Relaxed structures from a DFT study of these cases, among others:
- a bilayer of α-In2Se3 (fourfold side down) on α-In2Se3 (fourfold side up) in AcBbA BaAcB stacking; sites lettered from the bottom, anions in capitals
- a bilayer of α-In2Se3 (fourfold side down) on α-In2Se3 (fourfold side up) in AcBbA CbBaC stacking; sites lettered from the bottom, anions in capitals
- a bilayer of α-In2Se3 (fourfold side down) on α-In2Se3 (fourfold side up) midway between AcBbA BaAcB and AcBbA CbBaC stacking; sites lettered from the bottom, anions in capitals
- a bilayer of α-In2Se3 (fourfold side down) on α-In2Se3 (fourfold side up) in AcBbA AcCbA stacking; sites lettered from the bottom, anions in capitals
- a bilayer of α-In2Se3 (fourfold side down) on α-In2Se3 (fourfold side up) sliding from AcBbA BaAcB to AcBbA CbBaC stacking; sites lettered from the bottom, anions in capitals
- a bilayer of α-In2Se3 (fourfold side down) on α-In2Se3 (fourfold side up) with its upper layer shifted 1/6 of the cell's long diagonal from AcBbA AcCbA stacking; sites lettered from the bottom, anions in capitals
- a bilayer of α-In2Se3 (fourfold side down) on α-In2Se3 (fourfold side up) with its upper layer shifted 5/12 of the cell's long diagonal from AcBbA AcCbA stacking; sites lettered from the bottom, anions in capitals
- a bilayer of α-In2Se3 (fourfold side down) on α-In2Se3 (fourfold side up) with its upper layer shifted 7/12 of the cell's long diagonal from AcBbA AcCbA stacking; sites lettered from the bottom, anions in capitals

They can include metastable forms, forms that only their symmetry keeps from distorting, and reference structures, such as a clean host or a free molecule. Many lattices were held, and may come from another functional.

A free-standing sheet (4 In and 6 Se atoms), relaxed in r2SCAN+rVV10:
10
Lattice="3.4881 -2.0138 0 3.4881 2.0138 0 0 0 31" pbc="T T F"
Se 0 0 6.79
In 4.651 0 8.104
Se 2.325 0 9.79
In 2.325 0 12.3
Se 0 0 13.545
Se 0 0 17.455
In 4.651 0 18.7
Se 4.651 0 21.21
In 2.325 0 22.896
Se 0 0 24.21

A free-standing sheet (4 In and 6 Se atoms), relaxed in r2SCAN+rVV10 with the layers' lateral shift held:
10
Lattice="3.4881 -2.0138 0 3.4881 2.0138 0 0 0 31" pbc="T T F"
Se 0.207 0 7.098
In 4.871 0 8.411
Se 2.446 0 10.11
In 2.049 0 12.591
Se 6.706 0 13.835
Se 1.433 0 17.165
In 6.09 0 18.409
Se 5.693 0 20.89
In 3.268 0 22.589
Se 0.956 0 23.902

A free-standing sheet (4 In and 6 Se atoms), relaxed in r2SCAN+rVV10:
10
Lattice="3.4881 -2.0138 0 3.4881 2.0138 0 0 0 31" pbc="T T F"
Se 0 0 7.165
In 4.651 0 8.479
Se 2.325 0 10.166
In 2.325 0 12.675
Se 0 0 13.917
Se 2.325 0 17.083
In 0 0 18.325
Se 0 0 20.834
In 4.651 0 22.521
Se 2.325 0 23.835

A free-standing sheet (4 In and 6 Se atoms), relaxed in r2SCAN+rVV10 with the layers' lateral shift held:
10
Lattice="3.4881 -2.0138 0 3.4881 2.0138 0 0 0 31" pbc="T T F"
Se 6.926 0 7.142
In 4.599 0 8.456
Se 2.298 0 10.143
In 2.391 0 12.651
Se 0.063 0 13.894
Se 2.843 0 17.106
In 0.515 0 18.349
Se 0.609 0 20.857
In 5.284 0 22.544
Se 2.956 0 23.858

A free-standing sheet (4 In and 6 Se atoms), relaxed in r2SCAN+rVV10 with the layers' lateral shift held:
10
Lattice="3.4881 -2.0138 0 3.4881 2.0138 0 0 0 31" pbc="T T F"
Se 6.968 0 7.11
In 4.643 0 8.423
Se 2.319 0 10.11
In 2.338 0 12.619
Se 0.01 0 13.863
Se 3.479 0 17.137
In 1.15 0 18.381
Se 1.169 0 20.89
In 5.822 0 22.577
Se 3.496 0 23.89

A free-standing sheet (4 In and 6 Se atoms), relaxed in r2SCAN+rVV10 with the layers' lateral shift held:
10
Lattice="3.4881 -2.0138 0 3.4881 2.0138 0 0 0 31" pbc="T T F"
Se 0.054 0 7.164
In 4.708 0 8.478
Se 2.355 0 10.165
In 2.256 0 12.673
Se 6.905 0 13.916
Se 4.14 0 17.084
In 1.814 0 18.327
Se 1.715 0 20.835
In 6.338 0 22.522
Se 4.015 0 23.836

A free-standing sheet (4 In and 6 Se atoms), relaxed in r2SCAN+rVV10:
10
Lattice="3.4881 -2.0138 0 3.4881 2.0138 0 0 0 31" pbc="T T F"
Se 0 0 7.197
In 4.651 0 8.511
Se 2.325 0 10.197
In 2.325 0 12.707
Se 0 0 13.95
Se 4.651 0 17.05
In 2.325 0 18.293
Se 2.325 0 20.803
In 0 0 22.489
Se 4.651 0 23.803

A free-standing sheet (4 In and 6 Se atoms), relaxed in r2SCAN+rVV10 with the layers' lateral shift held:
10
Lattice="3.4881 -2.0138 0 3.4881 2.0138 0 0 0 31" pbc="T T F"
Se 6.867 0 7.018
In 4.539 0 8.332
Se 2.269 0 10.022
In 2.463 0 12.524
Se 0.139 0 13.769
Se 5.674 0 17.231
In 3.35 0 18.476
Se 3.544 0 20.978
In 1.275 0 22.668
Se 5.922 0 23.982

A free-standing sheet (4 In and 6 Se atoms), relaxed in rev-vdW-DF2:
10
Lattice="3.5131 -2.0283 0 3.5131 2.0283 0 0 0 31" pbc="T T F"
Se 0 0 6.759
In 4.684 0 8.096
Se 2.342 0 9.779
In 2.342 0 12.319
Se 0 0 13.589
Se 0 0 17.411
In 4.684 0 18.681
Se 4.684 0 21.221
In 2.342 0 22.904
Se 0 0 24.241

A free-standing sheet (4 In and 6 Se atoms), relaxed in rev-vdW-DF2 with the layers' lateral shift held:
10
Lattice="3.5131 -2.0283 0 3.5131 2.0283 0 0 0 31" pbc="T T F"
Se 0.212 0 7.065
In 4.911 0 8.401
Se 2.47 0 10.098
In 2.056 0 12.606
Se 6.746 0 13.876
Se 1.452 0 17.124
In 6.142 0 18.394
Se 5.728 0 20.902
In 3.286 0 22.599
Se 0.959 0 23.935

A free-standing sheet (4 In and 6 Se atoms), relaxed in rev-vdW-DF2:
10
Lattice="3.5131 -2.0283 0 3.5131 2.0283 0 0 0 31" pbc="T T F"
Se 0 0 7.128
In 4.684 0 8.465
Se 2.342 0 10.148
In 2.342 0 12.687
Se 0 0 13.955
Se 2.342 0 17.045
In 0 0 18.313
Se 0 0 20.852
In 4.684 0 22.535
Se 2.342 0 23.872

A free-standing sheet (4 In and 6 Se atoms), relaxed in rev-vdW-DF2 with the layers' lateral shift held:
10
Lattice="3.5131 -2.0283 0 3.5131 2.0283 0 0 0 31" pbc="T T F"
Se 6.978 0 7.113
In 4.633 0 8.45
Se 2.314 0 10.133
In 2.407 0 12.671
Se 0.062 0 13.938
Se 2.865 0 17.062
In 0.521 0 18.329
Se 0.614 0 20.867
In 5.321 0 22.55
Se 2.976 0 23.887

A free-standing sheet (4 In and 6 Se atoms), relaxed in rev-vdW-DF2 with the layers' lateral shift held:
10
Lattice="3.5131 -2.0283 0 3.5131 2.0283 0 0 0 31" pbc="T T F"
Se 7.025 0 7.086
In 4.683 0 8.422
Se 2.34 0 10.106
In 2.347 0 12.645
Se 0 0 13.914
Se 3.513 0 17.086
In 1.167 0 18.355
Se 1.174 0 20.894
In 5.856 0 22.578
Se 3.514 0 23.914

A free-standing sheet (4 In and 6 Se atoms), relaxed in rev-vdW-DF2 with the layers' lateral shift held:
10
Lattice="3.5131 -2.0283 0 3.5131 2.0283 0 0 0 31" pbc="T T F"
Se 0.072 0 7.152
In 4.76 0 8.488
Se 2.382 0 10.174
In 2.25 0 12.71
Se 6.931 0 13.979
Se 4.194 0 17.021
In 1.849 0 18.29
Se 1.717 0 20.826
In 6.365 0 22.512
Se 4.027 0 23.848

A free-standing sheet (4 In and 6 Se atoms), relaxed in rev-vdW-DF2:
10
Lattice="3.5131 -2.0283 0 3.5131 2.0283 0 0 0 31" pbc="T T F"
Se 0 0 7.196
In 4.684 0 8.533
Se 2.342 0 10.215
In 2.342 0 12.755
Se 0 0 14.022
Se 4.684 0 16.978
In 2.342 0 18.245
Se 2.342 0 20.785
In 0 0 22.467
Se 4.684 0 23.804

A free-standing sheet (4 In and 6 Se atoms), relaxed in rev-vdW-DF2 with the layers' lateral shift held:
10
Lattice="3.5131 -2.0283 0 3.5131 2.0283 0 0 0 31" pbc="T T F"
Se 6.902 0 7.003
In 4.556 0 8.34
Se 2.277 0 10.029
In 2.499 0 12.56
Se 0.161 0 13.829
Se 5.695 0 17.171
In 3.356 0 18.44
Se 3.578 0 20.971
In 1.299 0 22.66
Se 5.98 0 23.997

A free-standing sheet (4 In and 6 Se atoms), relaxed in optB86b-vdW:
10
Lattice="3.505 -2.0236 0 3.505 2.0236 0 0 0 31" pbc="T T F"
Se 0 0 6.764
In 4.673 0 8.102
Se 2.337 0 9.786
In 2.337 0 12.323
Se 0 0 13.596
Se 0 0 17.404
In 4.673 0 18.677
Se 4.673 0 21.214
In 2.337 0 22.898
Se 0 0 24.236

A free-standing sheet (4 In and 6 Se atoms), relaxed in optB86b-vdW with the layers' lateral shift held:
10
Lattice="3.505 -2.0236 0 3.505 2.0236 0 0 0 31" pbc="T T F"
Se 0.275 0 7.128
In 4.968 0 8.466
Se 2.507 0 10.171
In 1.96 0 12.652
Se 6.646 0 13.925
Se 1.533 0 17.075
In 6.218 0 18.348
Se 5.671 0 20.829
In 3.21 0 22.534
Se 0.893 0 23.872

A free-standing sheet (4 In and 6 Se atoms), relaxed in optB86b-vdW:
10
Lattice="3.505 -2.0236 0 3.505 2.0236 0 0 0 31" pbc="T T F"
Se 0 0 7.125
In 4.673 0 8.464
Se 2.337 0 10.148
In 2.337 0 12.684
Se 0 0 13.956
Se 2.337 0 17.044
In 0 0 18.316
Se 0 0 20.852
In 4.673 0 22.536
Se 2.337 0 23.875

A free-standing sheet (4 In and 6 Se atoms), relaxed in optB86b-vdW with the layers' lateral shift held:
10
Lattice="3.505 -2.0236 0 3.505 2.0236 0 0 0 31" pbc="T T F"
Se 6.959 0 7.114
In 4.619 0 8.453
Se 2.306 0 10.136
In 2.406 0 12.671
Se 0.066 0 13.941
Se 2.854 0 17.059
In 0.515 0 18.329
Se 0.615 0 20.864
In 5.312 0 22.547
Se 2.972 0 23.886

A free-standing sheet (4 In and 6 Se atoms), relaxed in optB86b-vdW with the layers' lateral shift held:
10
Lattice="3.505 -2.0236 0 3.505 2.0236 0 0 0 31" pbc="T T F"
Se -0.001 0 7.087
In 4.673 0 8.426
Se 2.335 0 10.109
In 2.341 0 12.646
Se 0 0 13.918
Se 3.505 0 17.082
In 1.164 0 18.354
Se 1.17 0 20.891
In 5.842 0 22.574
Se 3.506 0 23.913

A free-standing sheet (4 In and 6 Se atoms), relaxed in optB86b-vdW with the layers' lateral shift held:
10
Lattice="3.505 -2.0236 0 3.505 2.0236 0 0 0 31" pbc="T T F"
Se 0.077 0 7.152
In 4.754 0 8.491
Se 2.38 0 10.177
In 2.237 0 12.71
Se 6.908 0 13.982
Se 4.191 0 17.018
In 1.852 0 18.29
Se 1.709 0 20.823
In 6.345 0 22.509
Se 4.012 0 23.848

A free-standing sheet (4 In and 6 Se atoms), relaxed in optB86b-vdW:
10
Lattice="3.505 -2.0236 0 3.505 2.0236 0 0 0 31" pbc="T T F"
Se 0 0 7.191
In 4.673 0 8.53
Se 2.337 0 10.213
In 2.337 0 12.75
Se 0 0 14.021
Se 4.673 0 16.979
In 2.337 0 18.25
Se 2.337 0 20.787
In 0 0 22.47
Se 4.673 0 23.809

A free-standing sheet (4 In and 6 Se atoms), relaxed in optB86b-vdW with the layers' lateral shift held:
10
Lattice="3.505 -2.0236 0 3.505 2.0236 0 0 0 31" pbc="T T F"
Se 6.87 0 7.025
In 4.529 0 8.364
Se 2.261 0 10.053
In 2.515 0 12.578
Se 0.181 0 13.85
Se 5.661 0 17.15
In 3.327 0 18.422
Se 3.58 0 20.947
In 1.312 0 22.636
Se 5.982 0 23.975

A free-standing sheet (4 In and 6 Se atoms), relaxed in LDA:
10
Lattice="3.4482 -1.9908 0 3.4482 1.9908 0 0 0 31" pbc="T T F"
Se 0 0 6.916
In 4.598 0 8.231
Se 2.299 0 9.876
In 2.299 0 12.375
Se 0 0 13.625
Se 0 0 17.375
In 4.598 0 18.625
Se 4.598 0 21.124
In 2.299 0 22.769
Se 0 0 24.084

A free-standing sheet (4 In and 6 Se atoms), relaxed in LDA with the layers' lateral shift held:
10
Lattice="3.4482 -1.9908 0 3.4482 1.9908 0 0 0 31" pbc="T T F"
Se 0.143 0 7.186
In 4.749 0 8.501
Se 2.386 0 10.152
In 2.107 0 12.637
Se 6.706 0 13.887
Se 1.339 0 17.113
In 5.939 0 18.363
Se 5.659 0 20.848
In 3.297 0 22.499
Se 1.006 0 23.814

A free-standing sheet (4 In and 6 Se atoms), relaxed in LDA:
10
Lattice="3.4482 -1.9908 0 3.4482 1.9908 0 0 0 31" pbc="T T F"
Se 0 0 7.313
In 4.598 0 8.628
Se 2.299 0 10.274
In 2.299 0 12.773
Se 0 0 14.022
Se 2.299 0 16.978
In 0 0 18.227
Se 0 0 20.726
In 4.598 0 22.372
Se 2.299 0 23.687

A free-standing sheet (4 In and 6 Se atoms), relaxed in LDA with the layers' lateral shift held:
10
Lattice="3.4482 -1.9908 0 3.4482 1.9908 0 0 0 31" pbc="T T F"
Se 6.855 0 7.293
In 4.554 0 8.608
Se 2.273 0 10.254
In 2.355 0 12.751
Se 0.054 0 14
Se 2.82 0 17
In 0.519 0 18.249
Se 0.6 0 20.746
In 5.215 0 22.392
Se 2.915 0 23.707

A free-standing sheet (4 In and 6 Se atoms), relaxed in LDA with the layers' lateral shift held:
10
Lattice="3.4482 -1.9908 0 3.4482 1.9908 0 0 0 31" pbc="T T F"
Se 6.888 0 7.267
In 4.589 0 8.581
Se 2.291 0 10.227
In 2.313 0 12.726
Se 0.011 0 13.976
Se 3.438 0 17.024
In 1.135 0 18.274
Se 1.157 0 20.773
In 5.756 0 22.419
Se 3.456 0 23.733

A free-standing sheet (4 In and 6 Se atoms), relaxed in LDA with the layers' lateral shift held:
10
Lattice="3.4482 -1.9908 0 3.4482 1.9908 0 0 0 31" pbc="T T F"
Se 0.058 0 7.34
In 4.658 0 8.654
Se 2.331 0 10.301
In 2.225 0 12.799
Se 6.82 0 14.049
Se 4.1 0 16.951
In 1.798 0 18.201
Se 1.692 0 20.699
In 6.261 0 22.346
Se 3.965 0 23.66

A free-standing sheet (4 In and 6 Se atoms), relaxed in LDA:
10
Lattice="3.4482 -1.9908 0 3.4482 1.9908 0 0 0 31" pbc="T T F"
Se 0 0 7.387
In 4.598 0 8.701
Se 2.299 0 10.347
In 2.299 0 12.846
Se 0 0 14.096
Se 4.598 0 16.904
In 2.299 0 18.154
Se 2.299 0 20.653
In 0 0 22.299
Se 4.598 0 23.613

A free-standing sheet (4 In and 6 Se atoms), relaxed in LDA with the layers' lateral shift held:
10
Lattice="3.4482 -1.9908 0 3.4482 1.9908 0 0 0 31" pbc="T T F"
Se 6.812 0 7.142
In 4.511 0 8.457
Se 2.252 0 10.104
In 2.406 0 12.599
Se 0.111 0 13.848
Se 5.636 0 17.152
In 3.341 0 18.401
Se 3.495 0 20.896
In 1.236 0 22.543
Se 5.831 0 23.858

A free-standing sheet (4 In and 6 Se atoms), relaxed in r2SCAN+rVV10 with the layers' lateral shift held:
10
Lattice="3.4881 -2.0138 0 3.4881 2.0138 0 0 0 31" pbc="T T F"
Se 3.469 1.917 7.089
In 4.629 -0.102 8.402
Se 2.311 -0.053 10.092
In 2.355 0.127 12.595
Se 3.514 -1.89 13.839
Se 3.462 0.379 17.161
In 1.134 0.377 18.405
Se 1.177 0.556 20.908
In 5.835 0.605 22.598
Se 3.508 0.6 23.911
